Relaxed structures from a DFT study of an adatom of Bi on free-standing monolayer GaSe

They can include metastable forms and reference structures, such as a clean host or a free molecule. Learned potentials proposed many of the starting structures, and made any amorphous part.

A slab (BiGa72Se72, charge +2, net moment 1 μB), relaxed in rev-vdW-DF2:
145
Lattice="22.7553 0 0 -11.3777 19.7067 0 0 0 21" pbc="T T F"
Se 9.549 18.573 7.121
Se 3.795 2.192 7.245
Se 7.576 2.19 7.241
Se 11.354 2.192 7.236
Se 15.132 2.212 7.177
Se 18.959 2.234 7.188
Se 5.685 5.477 7.248
Se 9.471 5.48 7.238
Se 13.26 5.493 7.236
Se 17.059 5.507 7.221
Se 7.58 8.76 7.248
Se 11.373 8.766 7.241
Se 15.168 8.768 7.245
Se 9.48 12.039 7.245
Se 13.277 12.041 7.245
Se -7.575 15.321 7.241
Se 11.392 15.31 7.239
Se -9.459 18.607 7.239
Se -5.686 18.61 7.245
Se -1.906 18.609 7.245
Se 1.864 18.601 7.221
Se 5.648 18.593 7.188
Se 0.012 2.197 7.256
Se -1.887 5.485 7.278
Se 1.9 5.48 7.258
Se -3.788 8.763 7.256
Se 0.003 8.76 7.263
Se 3.791 8.759 7.259
Se -5.684 12.041 7.251
Se -1.891 12.04 7.261
Se 1.897 12.039 7.263
Se 5.685 12.036 7.257
Se -3.789 15.323 7.251
Se -0.001 15.321 7.256
Se 3.787 15.313 7.277
Se 7.585 15.313 7.256
Ga 7.629 19.681 8.16
Ga 15.125 0.025 8.327
Ga 17.022 3.311 8.328
Ga 3.812 0.005 8.427
Ga 7.579 0.005 8.429
Ga 11.35 0.007 8.418
Ga -1.893 3.285 8.38
Ga 1.928 3.3 8.434
Ga 5.692 3.292 8.429
Ga 9.457 3.297 8.421
Ga 13.234 3.307 8.393
Ga -3.8 6.586 8.428
Ga 0.027 6.586 8.449
Ga 3.804 6.574 8.44
Ga 7.579 6.572 8.429
Ga 11.354 6.583 8.421
Ga 15.15 6.59 8.418
Ga 1.902 9.85 8.447
Ga 5.69 9.841 8.44
Ga 9.476 9.846 8.429
Ga -5.691 9.859 8.434
Ga -1.891 9.857 8.445
Ga 13.266 9.856 8.429
Ga -7.581 13.134 8.429
Ga -3.791 13.137 8.437
Ga -0.001 13.131 8.445
Ga 3.791 13.106 8.449
Ga 7.587 13.102 8.434
Ga 11.383 13.118 8.427
Ga -9.462 16.411 8.417
Ga -5.683 16.42 8.429
Ga -1.903 16.421 8.434
Ga 1.877 16.42 8.428
Ga 5.689 16.419 8.38
Ga 9.503 16.412 8.381
Ga -11.358 19.692 8.381
Ga 7.737 19.619 10.589
Ga 15.006 0.099 10.783
Ga 16.898 3.377 10.783
Ga 9.509 16.38 10.847
Ga -11.328 19.704 10.847
Ga 3.814 0.005 10.886
Ga 7.578 0.005 10.888
Ga 11.338 0.012 10.88
Ga 1.96 3.307 10.894
Ga 5.699 3.293 10.889
Ga 9.451 3.3 10.881
Ga 13.188 3.334 10.86
Ga -1.699 3.378 10.858
Ga -3.797 6.581 10.885
Ga 0.042 6.597 10.909
Ga 3.81 6.575 10.9
Ga 7.581 6.571 10.889
Ga 11.349 6.587 10.881
Ga 15.139 6.597 10.88
Ga 1.903 9.849 10.907
Ga 5.692 9.835 10.9
Ga 9.479 9.84 10.889
Ga -5.691 9.858 10.893
Ga -1.893 9.856 10.904
Ga 13.266 9.856 10.888
Ga -7.58 13.134 10.889
Ga -3.792 13.137 10.896
Ga -0.001 13.133 10.904
Ga 3.789 13.087 10.909
Ga 7.597 13.071 10.894
Ga 11.384 13.116 10.886
Ga 5.707 16.204 10.858
Ga -9.462 16.411 10.875
Ga -5.683 16.42 10.889
Ga -1.901 16.422 10.893
Ga 1.884 16.42 10.885
Se 18.912 2.145 11.816
Se 5.702 18.678 11.815
Se 15.123 2.217 12.044
Se 9.47 18.618 12.011
Se 0.043 2.172 12.073
Se 3.811 2.186 12.084
Se 7.582 2.191 12.076
Se 11.354 2.199 12.063
Se -1.889 5.484 12.085
Se 1.912 5.476 12.094
Se 5.694 5.473 12.081
Se 9.475 5.478 12.073
Se 13.254 5.49 12.063
Se 17.051 5.467 12.061
Se -3.796 8.749 12.08
Se 0.003 8.765 12.099
Se 3.796 8.756 12.09
Se 7.588 8.754 12.081
Se 11.375 8.761 12.076
Se 15.166 8.762 12.076
Se -5.688 12.041 12.078
Se -1.897 12.043 12.086
Se 1.892 12.037 12.099
Se 5.695 12.028 12.094
Se 9.494 12.028 12.084
Se 13.277 12.042 12.075
Se -7.583 15.326 12.072
Se -3.79 15.328 12.078
Se 0.007 15.335 12.08
Se 3.788 15.316 12.085
Se 7.622 15.299 12.073
Se 11.382 15.327 12.055
Se -9.479 18.608 12.055
Se -5.687 18.609 12.075
Se -1.901 18.614 12.076
Se 1.895 18.628 12.061
Bi 18.043 0.53 13.879

A slab (BiGa72Se72, charge +1, net moment 2 μB), relaxed in rev-vdW-DF2:
145
Lattice="22.7553 0 0 -11.3777 19.7067 0 0 0 21" pbc="T T F"
Se 0.007 2.214 6.89
Se 3.798 2.192 6.925
Se 7.588 2.19 6.922
Se 11.376 2.19 6.921
Se 15.165 2.192 6.925
Se 18.956 2.215 6.888
Se -1.896 5.48 6.922
Se 1.901 5.48 6.921
Se 5.692 5.475 6.921
Se 9.482 5.474 6.922
Se 13.272 5.475 6.921
Se 17.063 5.48 6.921
Se -3.792 8.76 6.922
Se 0.001 8.76 6.922
Se 3.793 8.758 6.922
Se 7.586 8.756 6.921
Se 11.378 8.756 6.921
Se 15.171 8.758 6.922
Se -5.687 12.042 6.922
Se -1.896 12.043 6.923
Se 1.895 12.042 6.922
Se 5.686 12.036 6.92
Se 9.482 12.036 6.924
Se 13.278 12.036 6.921
Se -7.579 15.324 6.923
Se -3.79 15.327 6.923
Se -0.001 15.327 6.923
Se 3.788 15.324 6.923
Se 7.568 15.309 6.889
Se 11.396 15.309 6.889
Se -9.456 18.605 6.89
Se -5.681 18.612 6.921
Se -1.896 18.612 6.923
Se 1.889 18.612 6.921
Se 5.664 18.605 6.888
Se 9.482 18.612 6.94
Ga 0.039 0.022 8.021
Ga 18.924 0.023 8.019
Ga 9.482 16.378 8.02
Ga 3.809 0.003 8.095
Ga 7.592 0.004 8.103
Ga 11.371 0.004 8.103
Ga 15.155 0.002 8.094
Ga -1.896 3.29 8.079
Ga 1.907 3.297 8.094
Ga 5.7 3.29 8.103
Ga 9.482 3.287 8.103
Ga 13.263 3.29 8.103
Ga 17.057 3.297 8.094
Ga -3.797 6.576 8.101
Ga 0.005 6.576 8.101
Ga 3.801 6.572 8.103
Ga 7.588 6.567 8.103
Ga 11.376 6.567 8.103
Ga 15.163 6.572 8.103
Ga 5.69 9.845 8.102
Ga 9.482 9.841 8.102
Ga 13.274 9.845 8.103
Ga -5.689 9.853 8.103
Ga -1.896 9.855 8.103
Ga 1.897 9.853 8.103
Ga -7.581 13.13 8.101
Ga -3.791 13.137 8.103
Ga -0.001 13.137 8.103
Ga 3.789 13.13 8.101
Ga 7.58 13.122 8.093
Ga 11.384 13.122 8.094
Ga -9.476 16.419 8.08
Ga -5.68 16.423 8.101
Ga -1.896 16.423 8.104
Ga 1.889 16.422 8.101
Ga 5.684 16.419 8.079
Ga 0.174 0.1 10.473
Ga 18.789 0.1 10.471
Ga -1.895 3.293 10.54
Ga 9.482 16.221 10.472
Ga -9.473 16.418 10.54
Ga 5.682 16.417 10.54
Ga 3.828 0.009 10.558
Ga 7.595 0.005 10.562
Ga 11.369 0.005 10.562
Ga 15.136 0.009 10.557
Ga 1.922 3.31 10.557
Ga 5.704 3.293 10.561
Ga 9.482 3.288 10.562
Ga 13.26 3.293 10.561
Ga 17.042 3.31 10.556
Ga -3.796 6.575 10.559
Ga 0.005 6.575 10.559
Ga 3.803 6.574 10.562
Ga 7.589 6.567 10.562
Ga 11.375 6.567 10.562
Ga 15.161 6.574 10.562
Ga 5.689 9.842 10.561
Ga 9.482 9.836 10.561
Ga 13.274 9.842 10.561
Ga -5.689 9.853 10.562
Ga -1.896 9.855 10.561
Ga 1.897 9.853 10.562
Ga -7.581 13.131 10.559
Ga -3.791 13.137 10.562
Ga -0.001 13.137 10.562
Ga 3.789 13.13 10.559
Ga 7.576 13.102 10.556
Ga 11.387 13.103 10.556
Ga -5.68 16.422 10.559
Ga -1.896 16.422 10.563
Ga 1.889 16.422 10.559
Se 9.481 18.612 11.4
Se 0.006 2.2 11.74
Se 3.799 2.193 11.739
Se 7.588 2.191 11.746
Se 11.375 2.191 11.746
Se 15.165 2.193 11.738
Se 18.958 2.199 11.739
Se -1.896 5.466 11.732
Se 1.901 5.481 11.744
Se 5.692 5.476 11.746
Se 9.482 5.474 11.745
Se 13.272 5.476 11.746
Se 17.063 5.481 11.744
Se -3.791 8.758 11.744
Se 0 8.758 11.744
Se 3.793 8.759 11.746
Se 7.585 8.755 11.746
Se 11.378 8.755 11.746
Se 15.171 8.758 11.746
Se -5.689 12.044 11.744
Se -1.896 12.043 11.744
Se 1.897 12.043 11.744
Se 5.685 12.035 11.744
Se 9.482 12.035 11.738
Se 13.279 12.036 11.744
Se -7.591 15.331 11.732
Se -3.793 15.327 11.744
Se 0.001 15.327 11.744
Se 3.8 15.331 11.732
Se 7.58 15.317 11.739
Se 11.384 15.317 11.739
Se -9.469 18.611 11.74
Se -5.68 18.611 11.745
Se -1.896 18.611 11.746
Se 1.889 18.611 11.745
Se 5.678 18.611 11.739
Bi 9.47 18.621 14.112

A slab (BiGa72Se72, net moment 3 μB), relaxed in r2SCAN+rVV10:
145
Lattice="22.5035 0 0 -11.2517 19.4886 0 0 0 21" pbc="T T F"
Se -0.001 2.165 6.564
Se 3.753 2.163 6.554
Se 7.502 2.165 6.557
Se 11.251 2.165 6.557
Se 15 2.163 6.554
Se 18.754 2.165 6.564
Se -1.875 5.412 6.562
Se 1.874 5.417 6.554
Se 5.626 5.413 6.557
Se 9.377 5.413 6.556
Se 13.127 5.413 6.557
Se 16.878 5.417 6.554
Se -3.75 8.661 6.561
Se -0.001 8.661 6.561
Se 3.75 8.662 6.557
Se 7.501 8.662 6.556
Se 11.252 8.662 6.556
Se 15.003 8.662 6.557
Se -5.625 11.91 6.559
Se -1.875 11.91 6.56
Se 1.875 11.91 6.559
Se 5.625 11.909 6.557
Se 9.376 11.91 6.556
Se 13.128 11.909 6.557
Se -7.501 15.158 6.56
Se -3.751 15.158 6.56
Se 0 15.158 6.56
Se 3.751 15.159 6.56
Se 7.498 15.157 6.554
Se 11.255 15.157 6.554
Se -9.378 18.407 6.562
Se -5.626 18.406 6.56
Se -1.875 18.405 6.559
Se 1.876 18.406 6.56
Se 5.627 18.407 6.562
Se 9.376 18.407 6.564
Ga 0 0 7.724
Ga 3.75 0.001 7.719
Ga 7.501 0 7.718
Ga 11.252 0 7.719
Ga 15.003 0.001 7.72
Ga 18.753 0 7.725
Ga -1.875 3.248 7.725
Ga 5.626 3.247 7.716
Ga 9.377 3.248 7.717
Ga 13.127 3.248 7.716
Ga 1.88 3.251 7.712
Ga 16.873 3.251 7.712
Ga -3.751 6.495 7.72
Ga 0 6.496 7.72
Ga 3.75 6.497 7.716
Ga 7.501 6.496 7.716
Ga 11.252 6.496 7.716
Ga 15.003 6.497 7.716
Ga -5.626 9.744 7.719
Ga -1.875 9.745 7.72
Ga 1.875 9.744 7.719
Ga 5.626 9.744 7.717
Ga 9.376 9.744 7.716
Ga 13.127 9.744 7.717
Ga -7.501 12.992 7.718
Ga -3.75 12.993 7.72
Ga 0 12.992 7.72
Ga 3.751 12.992 7.718
Ga 7.5 12.993 7.716
Ga 11.252 12.992 7.716
Ga -9.377 16.241 7.72
Ga -5.625 16.24 7.72
Ga -1.875 16.24 7.72
Ga 1.875 16.24 7.72
Ga 5.627 16.241 7.72
Ga 9.377 16.235 7.712
Ga 7.501 0 10.15
Ga 5.627 3.248 10.148
Ga 9.376 3.248 10.148
Ga 13.126 3.248 10.148
Ga 1.882 3.252 10.142
Ga 16.871 3.252 10.142
Ga 3.751 6.497 10.148
Ga 7.501 6.496 10.147
Ga 11.251 6.496 10.147
Ga 15.002 6.497 10.148
Ga 5.626 9.744 10.148
Ga 9.376 9.744 10.147
Ga 13.127 9.744 10.148
Ga -7.501 12.992 10.15
Ga 3.751 12.992 10.15
Ga 7.501 12.992 10.147
Ga 11.252 12.992 10.147
Ga 9.376 16.233 10.142
Ga 0.001 -0.001 10.156
Ga 3.75 0.001 10.151
Ga 11.251 0 10.15
Ga 15.003 0.001 10.152
Ga 18.751 -0.001 10.157
Ga -1.875 3.25 10.157
Ga -3.751 6.495 10.152
Ga 0.001 6.495 10.152
Ga -5.626 9.744 10.15
Ga -1.875 9.744 10.152
Ga 1.876 9.744 10.15
Ga -3.751 12.992 10.151
Ga 0 12.992 10.151
Ga -9.378 16.241 10.152
Ga -5.626 16.241 10.151
Ga -1.875 16.24 10.151
Ga 1.875 16.24 10.151
Ga 5.627 16.241 10.152
Se 0.008 2.169 11.311
Se 3.752 2.167 11.309
Se 7.501 2.166 11.309
Se 11.251 2.166 11.309
Se 15.001 2.167 11.309
Se 18.746 2.169 11.311
Se -1.875 5.414 11.316
Se 1.877 5.414 11.309
Se 5.626 5.414 11.307
Se 9.376 5.414 11.307
Se 13.127 5.414 11.307
Se 16.875 5.413 11.309
Se -3.751 8.661 11.31
Se 0.001 8.661 11.31
Se 3.752 8.662 11.308
Se 7.502 8.661 11.307
Se 11.251 8.662 11.307
Se 15.001 8.662 11.309
Se -5.626 11.91 11.31
Se -1.875 11.91 11.311
Se 1.876 11.91 11.31
Se 5.626 11.909 11.308
Se 9.376 11.91 11.306
Se 13.127 11.909 11.308
Se -7.502 15.158 11.31
Se -3.751 15.158 11.311
Se 0 15.158 11.311
Se 3.751 15.157 11.31
Se 7.502 15.156 11.308
Se 11.251 15.156 11.308
Se -9.376 18.406 11.315
Se -5.626 18.407 11.31
Se -1.875 18.406 11.31
Se 1.875 18.406 11.31
Se 5.625 18.405 11.315
Se 9.376 18.397 11.31
Bi 20.633 1.082 14.446

A slab (BiGa72Se72, net moment 3 μB), relaxed in rev-vdW-DF2:
145
Lattice="22.7553 0 0 -11.3777 19.7067 0 0 0 21" pbc="T T F"
Se -0.001 2.189 6.669
Se 3.797 2.185 6.653
Se 7.586 2.189 6.658
Se 11.377 2.189 6.658
Se 15.165 2.185 6.653
Se 18.964 2.19 6.669
Se -1.896 5.47 6.669
Se 1.895 5.48 6.653
Se 5.688 5.474 6.657
Se 9.481 5.474 6.657
Se 13.274 5.474 6.657
Se 17.068 5.481 6.653
Se -3.792 8.758 6.663
Se -0.001 8.758 6.663
Se 3.792 8.76 6.658
Se 7.584 8.759 6.657
Se 11.378 8.759 6.657
Se 15.171 8.76 6.658
Se -5.688 12.044 6.662
Se -1.896 12.043 6.663
Se 1.895 12.044 6.662
Se 5.687 12.043 6.658
Se 9.481 12.044 6.657
Se 13.275 12.043 6.658
Se -7.585 15.329 6.663
Se -3.793 15.328 6.663
Se 0 15.327 6.663
Se 3.792 15.329 6.663
Se 7.579 15.326 6.653
Se 11.383 15.326 6.653
Se -9.485 18.614 6.669
Se -5.69 18.611 6.663
Se -1.896 18.611 6.662
Se 1.897 18.611 6.663
Se 5.692 18.614 6.669
Se 9.481 18.613 6.669
Ga -0.002 0.001 7.848
Ga 3.793 0.001 7.843
Ga 7.585 0 7.84
Ga 11.377 0 7.84
Ga 15.17 0.002 7.842
Ga 18.965 0.001 7.848
Ga -1.896 3.282 7.849
Ga 1.905 3.29 7.831
Ga 5.689 3.284 7.836
Ga 9.481 3.284 7.837
Ga 13.273 3.284 7.836
Ga 17.057 3.29 7.83
Ga -3.794 6.569 7.842
Ga 0.001 6.568 7.842
Ga 3.792 6.57 7.836
Ga 7.585 6.569 7.835
Ga 11.377 6.569 7.835
Ga 15.171 6.57 7.836
Ga -5.689 9.853 7.84
Ga -1.897 9.854 7.842
Ga 1.896 9.853 7.84
Ga 5.689 9.853 7.837
Ga 9.481 9.853 7.835
Ga 13.274 9.854 7.837
Ga -7.585 13.138 7.84
Ga -3.793 13.138 7.842
Ga 0 13.138 7.842
Ga 3.792 13.138 7.84
Ga 7.584 13.138 7.836
Ga 11.378 13.138 7.836
Ga -9.483 16.421 7.842
Ga -5.688 16.422 7.842
Ga -1.896 16.422 7.842
Ga 1.896 16.422 7.842
Ga 5.69 16.421 7.843
Ga 9.481 16.412 7.831
Ga 0.002 -0.002 10.307
Ga 3.793 0.002 10.301
Ga 7.585 0.001 10.298
Ga 11.377 0.001 10.298
Ga 15.169 0.002 10.301
Ga 18.96 -0.001 10.307
Ga -1.897 3.288 10.308
Ga 1.903 3.288 10.289
Ga 5.69 3.285 10.294
Ga 9.481 3.285 10.295
Ga 13.273 3.284 10.294
Ga 17.059 3.289 10.288
Ga 0.002 6.568 10.301
Ga 3.793 6.57 10.294
Ga 7.585 6.569 10.293
Ga 11.377 6.569 10.293
Ga 15.17 6.57 10.294
Ga 18.961 6.568 10.301
Ga -5.69 9.853 10.298
Ga -1.897 9.854 10.3
Ga 1.897 9.853 10.298
Ga 5.689 9.853 10.295
Ga 9.481 9.853 10.293
Ga 13.274 9.854 10.295
Ga -7.586 13.137 10.298
Ga -3.793 13.138 10.3
Ga 0 13.138 10.3
Ga 3.793 13.137 10.298
Ga 7.584 13.137 10.294
Ga 11.378 13.137 10.294
Ga -5.689 16.422 10.3
Ga -1.897 16.422 10.3
Ga 1.896 16.422 10.3
Ga 5.691 16.421 10.301
Ga 9.481 16.414 10.289
Ga 13.272 16.421 10.301
Se 0.007 2.193 11.487
Se 3.795 2.193 11.476
Se 7.586 2.191 11.475
Se 11.377 2.191 11.475
Se 15.167 2.193 11.476
Se 18.956 2.194 11.487
Se -1.896 5.476 11.484
Se 1.9 5.475 11.476
Se 5.689 5.475 11.472
Se 9.481 5.475 11.473
Se 13.273 5.475 11.472
Se 17.062 5.475 11.476
Se -3.794 8.759 11.478
Se 0.001 8.759 11.478
Se 3.794 8.759 11.475
Se 7.585 8.758 11.473
Se 11.377 8.758 11.473
Se 15.168 8.759 11.475
Se -5.69 12.043 11.477
Se -1.896 12.043 11.479
Se 1.897 12.043 11.477
Se 5.689 12.042 11.475
Se 9.481 12.042 11.472
Se 13.273 12.042 11.475
Se -7.585 15.327 11.478
Se -3.793 15.327 11.479
Se 0 15.328 11.479
Se 3.793 15.327 11.478
Se 7.586 15.323 11.476
Se 11.376 15.323 11.476
Se -9.48 18.611 11.484
Se -5.688 18.613 11.478
Se -1.897 18.613 11.477
Se 1.895 18.613 11.478
Se 5.687 18.611 11.484
Se 9.481 18.604 11.487
Bi 20.855 1.093 14.347

A slab (BiGa72Se72, charge -1, net moment 2 μB), relaxed in rev-vdW-DF2:
145
Lattice="22.7553 0 0 -11.3777 19.7067 0 0 0 21" pbc="T T F"
Se 0.001 2.175 6.75
Se 3.788 2.205 6.704
Se 7.584 2.189 6.715
Se 11.379 2.19 6.712
Se 15.174 2.189 6.716
Se 18.969 2.205 6.706
Se -1.894 5.472 6.725
Se 1.895 5.472 6.724
Se 5.688 5.476 6.715
Se 9.483 5.475 6.712
Se 13.276 5.475 6.713
Se 17.07 5.475 6.717
Se -3.79 8.76 6.725
Se 0.001 8.76 6.723
Se 3.792 8.76 6.722
Se 7.585 8.761 6.715
Se 11.379 8.762 6.716
Se 15.173 8.761 6.717
Se -5.689 12.046 6.725
Se -1.894 12.042 6.723
Se 1.896 12.043 6.722
Se 5.691 12.046 6.724
Se 9.468 12.041 6.706
Se 13.29 12.041 6.706
Se -7.597 15.335 6.75
Se -3.795 15.327 6.723
Se 0.001 15.326 6.722
Se 3.797 15.328 6.724
Se 7.598 15.335 6.749
Se 11.378 15.333 6.75
Se -5.678 18.6 6.704
Se -1.895 18.61 6.715
Se 1.898 18.61 6.715
Se 5.681 18.601 6.706
Se 9.487 18.609 6.75
Se -9.486 18.609 6.752
Ga 3.811 0.011 7.899
Ga 11.379 -0.001 7.893
Ga 18.947 0.011 7.9
Ga 1.901 3.283 7.905
Ga 5.683 3.285 7.89
Ga 9.483 3.285 7.889
Ga 13.276 3.285 7.89
Ga 17.074 3.284 7.894
Ga 20.855 3.283 7.907
Ga -3.791 6.567 7.9
Ga 0.001 6.57 7.903
Ga 3.793 6.567 7.897
Ga 7.585 6.571 7.893
Ga 11.379 6.57 7.89
Ga 15.173 6.57 7.895
Ga -5.69 9.855 7.9
Ga -1.894 9.855 7.902
Ga 1.896 9.854 7.901
Ga 5.692 9.855 7.898
Ga 9.48 9.86 7.893
Ga 13.278 9.86 7.894
Ga -3.791 13.138 7.903
Ga 0.001 13.137 7.901
Ga 3.793 13.138 7.902
Ga 7.59 13.135 7.906
Ga 11.379 13.119 7.9
Ga 15.167 13.135 7.907
Ga -5.687 16.427 7.905
Ga -1.897 16.424 7.897
Ga 1.899 16.424 7.898
Ga 5.689 16.427 7.906
Ga 9.492 16.428 7.941
Ga 13.263 16.427 7.941
Ga -3.795 19.702 7.89
Ga 3.798 19.702 7.893
Ga 11.377 19.695 7.941
Ga 5.685 3.286 10.35
Ga 9.484 3.286 10.347
Ga 13.275 3.286 10.349
Ga 11.38 6.569 10.349
Ga -3.793 19.703 10.35
Ga 11.379 -0.001 10.353
Ga 1.903 3.282 10.365
Ga 17.073 3.285 10.353
Ga 20.854 3.282 10.367
Ga -3.792 6.567 10.359
Ga 0.001 6.569 10.363
Ga 3.795 6.568 10.357
Ga 7.585 6.571 10.353
Ga 15.174 6.571 10.356
Ga -5.69 9.854 10.359
Ga -1.894 9.854 10.362
Ga 1.897 9.854 10.36
Ga 5.692 9.854 10.357
Ga 9.479 9.858 10.352
Ga 13.278 9.859 10.353
Ga -3.792 13.139 10.363
Ga 0.001 13.138 10.36
Ga 3.795 13.139 10.362
Ga 7.592 13.135 10.366
Ga 15.165 13.135 10.367
Ga 11.378 13.153 10.366
Ga -5.688 16.429 10.364
Ga -1.896 16.425 10.356
Ga 1.899 16.425 10.357
Ga 5.69 16.43 10.366
Ga 9.491 16.428 10.405
Ga 13.266 16.428 10.405
Ga -7.598 19.7 10.364
Ga 3.796 19.702 10.352
Ga 7.6 19.699 10.366
Ga 11.379 19.697 10.405
Se 3.802 2.196 11.537
Se 7.587 2.191 11.521
Se 11.379 2.193 11.527
Se 15.171 2.19 11.524
Se 18.956 2.195 11.541
Se -1.898 5.475 11.54
Se 1.9 5.475 11.538
Se 5.691 5.474 11.531
Se 9.485 5.474 11.527
Se 13.274 5.474 11.528
Se 17.067 5.475 11.535
Se -3.792 8.759 11.536
Se 0.002 8.761 11.54
Se 3.795 8.758 11.534
Se 7.586 8.758 11.533
Se 11.379 8.759 11.524
Se 15.171 8.759 11.535
Se -5.688 12.041 11.54
Se -1.893 12.043 11.54
Se 1.896 12.043 11.539
Se 5.69 12.041 11.539
Se 9.481 12.034 11.54
Se 13.276 12.034 11.541
Se -3.79 15.33 11.538
Se 0.001 15.33 11.534
Se 3.791 15.33 11.539
Se -5.679 18.617 11.537
Se -1.895 18.614 11.531
Se 1.896 18.613 11.533
Se 5.681 18.616 11.54
Se 0.002 2.198 11.55
Se -7.577 15.325 11.55
Se 7.579 15.324 11.551
Se 11.379 15.333 11.604
Se -9.484 18.61 11.604
Se 9.487 18.61 11.604
Bi 11.386 17.521 14.296

A slab (BiGa72Se72, charge -2, net moment 1 μB), relaxed in rev-vdW-DF2:
145
Lattice="22.7553 0 0 -11.3777 19.7067 0 0 0 21" pbc="T T F"
Se 0.037 2.161 7.21
Se -1.92 5.507 7.219
Se 3.832 2.187 7.263
Se 7.64 2.191 7.288
Se 13.285 5.435 7.343
Se 1.894 5.463 7.251
Se 5.702 5.475 7.26
Se 9.501 5.47 7.306
Se -3.807 8.756 7.292
Se -0.006 8.763 7.259
Se 3.791 8.762 7.262
Se 7.587 8.763 7.274
Se 11.379 8.753 7.295
Se 15.172 8.765 7.278
Se -5.684 12.043 7.292
Se 1.893 12.048 7.277
Se -1.889 12.055 7.283
Se 5.691 12.059 7.293
Se 9.47 12.065 7.291
Se 13.269 12.062 7.272
Se -7.573 15.333 7.284
Se -3.767 15.335 7.295
Se 0.035 15.351 7.335
Se 7.557 15.367 7.344
Se 11.373 15.355 7.282
Se -9.461 18.61 7.276
Se -5.65 18.611 7.272
Se -1.846 18.62 7.319
Se 11.458 2.195 7.374
Se 3.81 15.357 7.392
Se 9.447 18.676 7.437
Se 18.974 2.226 7.516
Se 1.97 18.654 7.46
Se 5.73 18.661 7.529
Se 17.065 5.374 7.575
Se 15.318 2.211 7.707
Ga 1.882 3.254 8.421
Ga 5.717 3.282 8.44
Ga -0.036 6.546 8.424
Ga 3.779 6.557 8.427
Ga -1.898 9.849 8.45
Ga 1.881 9.846 8.443
Ga 5.682 9.859 8.449
Ga -7.563 19.705 8.44
Ga 0.038 0.04 8.495
Ga 7.615 0.001 8.465
Ga 9.527 3.281 8.495
Ga -3.741 6.575 8.519
Ga 7.587 6.57 8.452
Ga 11.397 6.562 8.492
Ga 15.138 6.598 8.518
Ga 17.068 9.846 8.476
Ga 9.478 9.867 8.455
Ga 13.277 9.87 8.451
Ga -7.583 13.143 8.455
Ga -3.783 13.14 8.464
Ga 0.01 13.141 8.474
Ga 3.783 13.127 8.487
Ga 7.577 13.172 8.488
Ga 11.372 13.17 8.456
Ga -9.478 16.438 8.463
Ga -5.673 16.428 8.458
Ga -1.875 16.43 8.494
Ga 9.48 16.451 8.501
Ga 11.402 0.012 8.559
Ga 13.315 3.296 8.645
Ga -1.759 3.357 8.59
Ga 1.915 16.438 8.576
Ga 5.699 16.454 8.627
Ga 18.984 0.073 8.837
Ga 3.852 19.68 8.776
Ga 17.267 3.248 8.972
Ga 3.835 -0.001 10.898
Ga 7.593 -0.001 10.922
Ga 1.88 3.26 10.886
Ga 5.706 3.282 10.895
Ga -0.108 6.462 10.885
Ga 3.762 6.553 10.883
Ga 7.57 6.573 10.909
Ga 15.062 6.7 10.947
Ga -1.9 9.843 10.91
Ga 1.849 9.797 10.899
Ga 17.063 9.85 10.939
Ga 5.673 9.852 10.906
Ga 9.467 9.872 10.912
Ga 13.25 9.913 10.908
Ga -7.585 13.142 10.912
Ga -3.789 13.133 10.92
Ga -0.005 13.119 10.934
Ga 3.74 13.073 10.937
Ga 7.57 13.173 10.947
Ga 11.367 13.178 10.913
Ga -9.469 16.427 10.924
Ga -5.678 16.424 10.916
Ga 9.495 16.456 10.947
Ga 0.117 0.01 10.958
Ga 11.347 0.001 11.012
Ga 20.716 2.933 11.042
Ga 9.497 3.285 10.954
Ga -3.771 6.571 10.973
Ga 11.373 6.575 10.953
Ga -1.895 16.417 10.953
Ga 1.888 16.409 11.034
Ga 13.288 3.293 11.096
Ga 5.65 16.429 11.091
Ga 19.371 0.716 11.238
Ga 3.808 19.638 11.237
Ga 17.191 3.385 11.536
Se 1.876 5.462 12.043
Se 3.827 2.193 12.057
Se 7.585 2.192 12.098
Se -1.939 5.331 12.092
Se 5.672 5.475 12.069
Se 9.455 5.492 12.108
Se -0.033 8.687 12.06
Se 3.777 8.739 12.067
Se -3.777 8.793 12.12
Se 7.573 8.762 12.083
Se 11.362 8.792 12.088
Se 15.111 8.877 12.133
Se -1.903 12.031 12.096
Se 1.851 11.961 12.107
Se 5.678 12.021 12.1
Se -5.69 12.054 12.093
Se 9.479 12.053 12.09
Se 13.255 12.086 12.091
Se -7.567 15.321 12.089
Se -3.8 15.317 12.104
Se -0.034 15.286 12.145
Se 11.399 15.33 12.112
Se -9.372 18.592 12.115
Se -5.666 18.61 12.093
Se -1.943 18.6 12.143
Se 9.644 18.602 12.111
Se 0.117 2.167 12.173
Se 11.334 2.196 12.2
Se 13.238 5.538 12.198
Se 16.947 5.798 12.165
Se 3.737 15.19 12.159
Se 7.619 15.323 12.165
Se 1.767 18.582 12.237
Se 15.11 2.182 12.344
Se 5.266 18.277 12.615
Se 18.507 3.339 13.589
Bi 18.458 0.667 13.79
